Relaxed structures from a DFT study of an ordered monolayer of the alkene C13H27N (Si-H* + R-CH=CH2 → Si-CH2CH2R*, R = 11-aminoundecyl) on Si(100)-(2×1), with one H on each dimer atom; 3.38 molecules per nm², 2 per cell

They can include metastable forms, forms that only their symmetry keeps from distorting, and reference structures, such as a clean host or a free molecule. Many lattices were held, and may come from another functional. Learned potentials proposed many of the starting structures, and made any amorphous part.

A free molecule (13 C, 27 H and 1 N atoms), relaxed in rev-vdW-DF2:
41
pbc="F F F"
C -0.178 0.712 -8.14
C -0.305 -0.218 -7.191
C 0.508 -0.283 -5.934
C -0.347 -0.133 -4.667
C 0.472 -0.222 -3.379
C -0.37 -0.068 -2.112
C 0.45 -0.143 -0.825
C -0.39 0.015 0.442
C 0.429 -0.063 1.731
C -0.412 0.097 2.997
C 0.407 0.015 4.285
C -0.437 0.177 5.549
C 0.381 0.077 6.832
N -0.475 0.276 8.009
H -0.811 0.718 -9.029
H 0.571 1.505 -8.06
H -1.072 -0.996 -7.306
H 1.036 -1.255 -5.886
H 1.286 0.501 -5.953
H -0.877 0.837 -4.704
H -1.131 -0.913 -4.66
H 1.005 -1.191 -3.349
H 1.257 0.557 -3.391
H -0.908 0.898 -2.147
H -1.151 -0.853 -2.095
H 1.232 0.641 -0.844
H 0.987 -1.11 -0.789
H -0.925 0.984 0.408
H -1.175 -0.765 0.46
H 1.214 0.717 1.712
H 0.962 -1.033 1.766
H -1.198 -0.682 3.014
H -0.943 1.067 2.963
H 0.938 -0.956 4.317
H 1.193 0.794 4.267
H -0.958 1.151 5.537
H -1.227 -0.598 5.563
H 0.926 -0.893 6.835
H 1.148 0.87 6.838
H -1.183 -0.462 8.064
H 0.071 0.226 8.872

A free molecule (13 C, 27 H and 1 N atoms), relaxed in rev-vdW-DF2:
41
pbc="F F F"
C -1.235 -0.032 -7.501
C 0.082 0.024 -7.287
C 0.772 0.045 -5.953
C -0.131 -0.002 -4.724
C 0.656 0.028 -3.414
C -0.23 -0.022 -2.169
C 0.56 0.012 -0.861
C -0.322 -0.037 0.386
C 0.469 -0.006 1.694
C -0.412 -0.05 2.941
C 0.38 -0.021 4.248
C -0.505 -0.069 5.493
C 0.289 -0.027 6.794
N -0.61 -0.117 7.951
H -1.957 -0.071 -6.683
H -1.641 -0.043 -8.514
H 0.751 0.061 -8.155
H 1.411 0.949 -5.905
H 1.485 -0.803 -5.916
H -0.833 0.852 -4.748
H -0.753 -0.916 -4.756
H 1.279 0.942 -3.381
H 1.364 -0.823 -3.391
H -0.938 0.827 -2.191
H -0.85 -0.939 -2.198
H 1.181 0.928 -0.833
H 1.269 -0.838 -0.84
H -0.945 -0.951 0.358
H -1.029 0.814 0.367
H 1.173 -0.859 1.714
H 1.095 0.906 1.72
H -1.039 -0.961 2.914
H -1.115 0.805 2.921
H 1.083 -0.876 4.266
H 1.007 0.891 4.273
H -1.21 0.785 5.473
H -1.124 -0.983 5.485
H 0.972 -0.893 6.832
H 0.929 0.882 6.795
H -1.244 0.686 7.972
H -0.084 -0.099 8.827

A free molecule (13 C, 27 H and 1 N atoms), relaxed in rev-vdW-DF2:
41
pbc="F F F"
C 0.302 -0.72 -8.122
C 0.323 0.222 -7.176
C -0.507 0.208 -5.929
C 0.343 0.161 -4.649
C -0.497 0.171 -3.372
C 0.342 0.116 -2.096
C -0.494 0.117 -0.816
C 0.347 0.059 0.458
C -0.484 0.054 1.741
C 0.365 -0.007 3.01
C -0.455 -0.019 4.3
C 0.405 -0.075 5.563
C -0.415 -0.09 6.857
N 0.348 -0.141 8.107
H 0.942 -0.663 -9.004
H -0.362 -1.586 -8.047
H 1.006 1.073 -7.288
H -1.139 1.117 -5.895
H -1.195 -0.656 -5.949
H 1.038 1.021 -4.64
H 0.975 -0.745 -4.671
H -1.129 1.079 -3.357
H -1.195 -0.689 -3.388
H 0.978 -0.79 -2.116
H 1.037 0.976 -2.079
H -1.19 -0.743 -0.834
H -1.13 1.023 -0.795
H 1.041 0.921 0.476
H 0.985 -0.846 0.433
H -1.12 0.96 1.769
H -1.179 -0.807 1.723
H 1.057 0.857 3.028
H 1.005 -0.909 2.977
H -1.097 0.882 4.334
H -1.145 -0.885 4.286
H 1.091 0.793 5.581
H 1.046 -0.977 5.533
H -1.058 0.809 6.893
H -1.101 -0.955 6.846
H 0.975 0.663 8.177
H 0.939 -0.977 8.133

A free molecule (13 C, 27 H and 1 N atoms), relaxed in rev-vdW-DF2:
41
pbc="F F F"
C -1.258 0.001 -7.48
C 0.061 0.004 -7.275
C 0.761 0.002 -5.946
C -0.134 -0.004 -4.71
C 0.665 -0.003 -3.406
C -0.212 -0.004 -2.154
C 0.589 -0.005 -0.853
C -0.286 -0.002 0.401
C 0.513 0.002 1.704
C -0.368 0.003 2.953
C 0.422 0.004 4.263
C -0.469 0.003 5.506
C 0.32 -0.001 6.819
N -0.473 0 8.053
H -1.671 0.003 -8.49
H -1.976 -0.002 -6.657
H 0.725 0.006 -8.148
H 1.435 0.881 -5.906
H 1.441 -0.872 -5.911
H -0.793 -0.891 -4.735
H -0.8 0.878 -4.732
H 1.329 0.882 -3.384
H 1.332 -0.885 -3.385
H -0.877 -0.888 -2.175
H -0.878 0.88 -2.173
H 1.252 -0.89 -0.833
H 1.256 0.878 -0.834
H -0.952 0.881 0.379
H -0.952 -0.886 0.384
H 1.179 -0.881 1.728
H 1.177 0.887 1.724
H -1.033 -0.881 2.931
H -1.034 0.886 2.929
H 1.086 0.889 4.288
H 1.088 -0.879 4.288
H -1.132 0.889 5.486
H -1.134 -0.881 5.483
H 0.986 0.88 6.848
H 0.981 -0.885 6.846
H -1.084 -0.819 8.087
H -1.081 0.822 8.086

A slab (26 C, 66 H, 2 N and 28 Si atoms), relaxed in rev-vdW-DF2 with the first 16 atoms held:
122
Lattice="5.4358 -5.4358 0 5.4358 5.4358 0 0 0 48" pbc="T T F"
H 3.521 -1.914 1
H 4.632 -0.804 1
H 0.806 0.806 1.006
H 6.239 0.804 1
H 1.912 1.912 1.006
H 7.35 1.914 1
H 3.524 3.523 1.006
H 4.63 4.63 1.006
Si 2.718 -2.718 1.928
Si 0 0 1.928
Si 5.436 0 1.928
Si 2.718 2.718 1.928
Si 4.077 -4.077 3.287
Si 1.359 -1.359 3.287
Si 6.795 -1.359 3.287
Si 4.077 1.359 3.287
Si 5.412 -2.693 4.663
Si 2.739 -0.022 4.655
Si 8.13 0.025 4.663
Si 5.456 2.696 4.655
Si 1.363 1.359 5.95
Si 4.081 4.077 5.95
Si 4.069 -1.354 6.11
Si 6.786 1.365 6.109
Si 0.007 -0.002 7.283
Si 2.724 2.716 7.283
Si 5.416 0.016 7.52
Si 8.134 2.734 7.52
Si 6.841 -1.433 8.755
Si 1.284 -1.275 8.812
Si 9.56 1.285 8.754
Si 4.002 1.444 8.812
Si 5.923 -3.24 9.964
Si 8.642 -0.521 9.963
Si 2.204 0.528 10.053
Si 4.922 3.246 10.053
H 5.563 -2.904 11.381
H 8.281 -0.187 11.38
H 4.767 -0.078 11.423
H 7.485 2.642 11.421
H 3.842 -1.528 11.786
H 6.561 1.191 11.785
C 2.682 0.294 11.892
C 5.4 3.012 11.892
C 3.986 -0.478 12.101
C 6.705 2.241 12.1
H 2.764 1.316 12.311
H 5.481 4.034 12.311
H 1.846 -0.186 12.434
H 4.565 2.531 12.435
H 3.837 -3.605 12.93
H 6.554 -0.886 12.932
H 5.622 -2.3 13.405
H 8.341 0.417 13.403
C 4.524 -0.448 13.536
C 7.243 2.27 13.535
C 5.82 -1.248 13.678
C 8.539 1.469 13.677
H 4.69 0.603 13.843
H 7.411 3.321 13.842
H 3.759 -0.848 14.229
H 6.478 1.872 14.228
H 5.737 -4.419 14.372
H 8.453 -1.698 14.374
H 7.493 -3.104 14.836
H 10.211 -0.389 14.834
C 5.015 -4.784 15.13
C 7.731 -2.064 15.132
C 6.458 -1.218 15.065
C 9.178 1.498 15.063
H 3.972 -2.895 15.352
H 6.687 -0.175 15.353
H 5.734 -1.588 15.816
H 2.233 0.152 15.819
H 8.454 1.129 15.815
H 4.95 2.872 15.818
H 1.26 -1.248 16.273
H 3.976 1.472 16.272
C 5.678 -4.789 16.506
C 8.395 -2.069 16.507
C 1.505 -0.21 16.571
C 4.222 2.509 16.571
H 5.922 -3.751 16.799
H 8.64 -1.031 16.801
H 7.675 -2.432 17.265
H 4.139 -0.744 17.261
H 10.393 0.284 17.263
H 6.857 1.975 17.258
H 3.146 -2.132 17.703
H 5.864 0.586 17.698
C 3.408 -1.102 18.011
C 2.161 -0.22 17.952
C 6.126 1.616 18.008
C 4.879 2.497 17.951
H 2.428 0.814 18.238
H 5.146 3.532 18.237
H 8.77 1.061 18.645
H 6.053 -1.655 18.652
H 1.424 -0.56 18.706
H 4.143 2.158 18.706
H 5.06 -3.053 19.083
H 7.779 -0.337 19.078
C 5.327 -2.027 19.398
C 4.079 -1.144 19.384
C 8.046 0.69 19.393
C 6.798 1.572 19.381
H 4.345 -0.115 19.693
H 7.063 2.601 19.691
H 3.354 -1.508 20.137
H 6.073 1.206 20.133
H 6.939 -3.894 20.378
H 9.668 -1.171 20.368
N 7.217 -2.95 20.671
N 9.942 -0.226 20.661
C 8.738 0.618 20.748
C 6.017 -2.1 20.755
H 6.333 -1.089 21.067
H 9.05 1.63 21.06
H 5.284 -2.449 21.515
H 8.009 0.265 21.509
H 7.656 -3.046 21.59
H 10.381 -0.323 21.58

A slab (26 C, 66 H, 2 N and 28 Si atoms), relaxed in rev-vdW-DF2 with the first 16 atoms held:
122
Lattice="8.1537 -2.7179 0 5.4358 5.4358 0 0 0 48" pbc="T T F"
H 4.632 -0.804 1
H 0.806 0.806 1.006
H 6.239 0.804 1
H 1.912 1.912 1.006
H 7.35 1.914 1
H 3.523 3.524 1.006
H 8.957 3.522 1
H 4.63 4.63 1.006
Si 0 0 1.928
Si 5.436 0 1.928
Si 2.718 2.718 1.928
Si 8.154 2.718 1.928
Si 6.795 -1.359 3.287
Si 4.077 1.359 3.287
Si 9.513 1.359 3.287
Si 6.795 4.077 3.287
Si 8.129 0.023 4.649
Si 10.847 2.741 4.649
Si 2.739 -0.021 4.656
Si 5.457 2.697 4.656
Si 9.51 -1.351 5.939
Si 12.228 1.366 5.939
Si 6.795 1.354 6.096
Si 9.513 4.072 6.095
Si 8.148 -2.707 7.264
Si 10.866 0.011 7.264
Si 5.445 -0.015 7.501
Si 8.163 2.703 7.5
Si 3.996 1.407 8.732
Si 6.713 4.125 8.731
Si 6.871 -1.429 8.785
Si 9.589 1.29 8.784
Si 2.187 0.493 9.93
Si 4.905 3.211 9.931
Si 8.671 -0.506 10.018
Si 11.389 2.211 10.019
H 2.517 0.138 11.349
H 5.235 2.856 11.35
H 5.291 -0.667 11.367
H 8.012 2.05 11.369
H 6.589 1.096 11.763
H 9.305 3.813 11.764
C 8.439 -0.021 11.857
C 11.156 2.697 11.857
C 4.92 -1.45 12.061
C 7.639 1.268 12.061
H 9.462 0.087 12.268
H 12.179 2.807 12.269
H 7.983 -0.863 12.411
H 10.699 1.856 12.411
H 4.479 1.124 12.878
H 7.2 3.842 12.879
H 3.087 0.171 13.371
H 5.807 2.89 13.371
C 4.961 -0.893 13.49
C 7.679 1.823 13.49
C 4.138 0.389 13.633
C 6.858 3.106 13.633
H 6.013 -0.7 13.775
H 8.732 2.015 13.777
H 7.308 1.058 14.199
H 10.026 3.777 14.199
H 1.039 0.333 14.348
H 3.757 3.053 14.346
H 2.314 2.115 14.733
H 5.033 4.83 14.736
C 4.17 1.036 15.016
C 6.891 3.752 15.017
C 3.346 2.325 15.074
C 6.065 5.041 15.076
H 5.216 1.253 15.306
H 7.936 3.969 15.306
H 8.483 -0.419 15.846
H 3.788 0.322 15.771
H 11.199 2.301 15.842
H 6.509 3.037 15.771
H 6.967 -1.288 16.089
H 9.683 1.433 16.086
C 7.982 -1.149 16.51
C 0.585 0.242 16.465
C 10.698 1.572 16.508
C 3.301 2.962 16.463
H 1.619 0.401 16.825
H 4.335 3.122 16.824
H 2.836 2.254 17.175
H 5.557 4.969 17.177
H 5.003 -1.21 17.296
H 7.727 1.504 17.3
H 6.168 0.702 17.483
H 8.882 3.422 17.482
C 7.869 -0.562 17.919
C 7.17 0.797 17.944
C 10.586 2.16 17.916
C 9.885 3.518 17.941
H 8.876 -0.471 18.37
H 11.593 2.253 18.365
H 7.318 -1.272 18.565
H 10.037 1.449 18.563
H 4.161 0.738 18.669
H 6.884 3.453 18.671
H 2.601 -0.063 18.847
H 5.324 2.652 18.845
C 4.304 -1.313 19.339
C 3.596 0.042 19.318
C 7.025 1.401 19.342
C 6.318 2.757 19.318
H 5.305 -1.212 19.799
H 8.025 1.502 19.803
H 6.464 0.701 19.989
H 9.181 3.421 19.987
H 0.548 -0.072 20.073
H 3.274 2.651 20.084
N 2.702 1.957 20.578
N 5.416 4.671 20.574
C 3.419 0.677 20.692
C 6.136 3.394 20.692
H 4.413 0.762 21.183
H 7.13 3.483 21.183
H 2.814 0.009 21.331
H 5.533 2.726 21.331
H 2.514 2.352 21.503
H 5.231 5.072 21.497

A slab (26 C, 66 H, 2 N and 28 Si atoms), relaxed in rev-vdW-DF2 with the first 16 atoms held:
122
Lattice="5.4358 -5.4358 0 5.4358 5.4358 0 0 0 48" pbc="T T F"
H 3.521 -1.914 1
H 4.632 -0.804 1
H 0.806 0.806 1.006
H 6.239 0.804 1
H 1.912 1.912 1.006
H 7.35 1.914 1
H 3.524 3.523 1.006
H 4.63 4.63 1.006
Si 2.718 -2.718 1.928
Si 0 0 1.928
Si 5.436 0 1.928
Si 2.718 2.718 1.928
Si 4.077 -4.077 3.287
Si 1.359 -1.359 3.287
Si 6.795 -1.359 3.287
Si 4.077 1.359 3.287
Si 5.413 -2.694 4.655
Si 2.74 -0.023 4.663
Si 8.131 0.024 4.655
Si 5.457 2.695 4.663
Si 6.787 -4.075 5.95
Si 9.505 -1.357 5.951
Si 4.082 -1.363 6.109
Si 6.8 1.356 6.109
Si 8.142 -2.714 7.283
Si 10.861 0.004 7.284
Si 2.733 -2.731 7.519
Si 5.451 -0.013 7.52
Si 6.864 -1.441 8.812
Si 1.308 -1.282 8.756
Si 9.582 1.278 8.811
Si 4.024 1.435 8.756
Si 2.222 0.526 9.966
Si 4.943 3.24 9.963
Si 5.94 -3.24 10.056
Si 8.663 -0.526 10.051
H 3.378 -2.599 11.414
H 6.108 0.11 11.416
H 2.584 0.191 11.382
H 5.304 2.903 11.38
H 4.318 -1.165 11.801
H 7.049 1.543 11.803
C 5.456 -3.002 11.895
C 8.187 -0.294 11.892
C 4.158 -2.216 12.103
C 6.891 0.491 12.103
H 5.361 -4.025 12.311
H 8.092 -1.318 12.306
H 6.294 -2.533 12.442
H 9.026 0.174 12.438
H 4.322 0.916 12.93
H 7.022 3.649 12.925
H 2.532 -0.389 13.42
H 5.268 2.314 13.421
C 3.608 -2.257 13.534
C 6.345 0.448 13.535
C 2.32 -1.442 13.68
C 5.058 1.261 13.683
H 3.426 -3.309 13.825
H 6.163 -0.605 13.826
H 4.373 -1.877 14.238
H 7.111 0.827 14.238
H 2.42 1.702 14.384
H 5.11 4.429 14.382
H 0.634 0.402 14.837
H 3.381 3.108 14.845
C 1.675 -1.483 15.064
C 4.417 1.221 15.067
C 3.144 2.067 15.139
C 5.835 4.798 15.135
H 4.187 0.176 15.348
H 6.88 2.907 15.343
H 5.923 -2.897 15.838
H 2.396 -1.119 15.821
H 5.14 1.584 15.823
H 8.607 -0.173 15.851
H 6.882 -1.485 16.283
H 9.567 1.247 16.273
C 2.487 2.067 16.518
C 5.179 4.803 16.516
C 6.651 -2.525 16.585
C 9.34 0.21 16.587
H 2.254 1.027 16.814
H 4.951 3.764 16.818
H 4.011 -2.039 17.284
H 0.47 -0.253 17.26
H 6.698 0.694 17.311
H 3.208 2.437 17.272
H 4.979 -0.631 17.715
H 7.661 2.113 17.727
C 6.003 -2.517 17.97
C 4.739 -1.664 18.03
C 8.7 0.23 17.976
C 7.43 1.08 18.046
H 5.763 -3.556 18.263
H 8.468 -0.807 18.288
H 6.736 -2.163 18.72
H 2.11 -1.11 18.656
H 9.433 0.615 18.712
H 4.782 1.568 18.735
H 3.098 0.288 19.096
H 5.734 2.99 19.179
C 4.071 -1.623 19.405
C 2.827 -0.736 19.413
C 6.783 1.109 19.433
C 5.505 1.948 19.479
H 3.81 -2.65 19.723
H 6.554 0.074 19.748
H 0.307 0.047 20.058
H 4.796 -1.255 20.156
H 7.51 1.497 20.172
H 1.326 1.233 20.545
H 3.716 3.665 20.622
C 2.11 -0.639 20.761
N 0.979 0.299 20.79
N 3.553 2.672 20.817
C 4.838 1.953 20.851
H 1.749 -1.636 21.071
H 4.63 0.913 21.155
H 2.825 -0.322 21.541
H 5.548 2.362 21.601
H 3.107 2.638 21.738
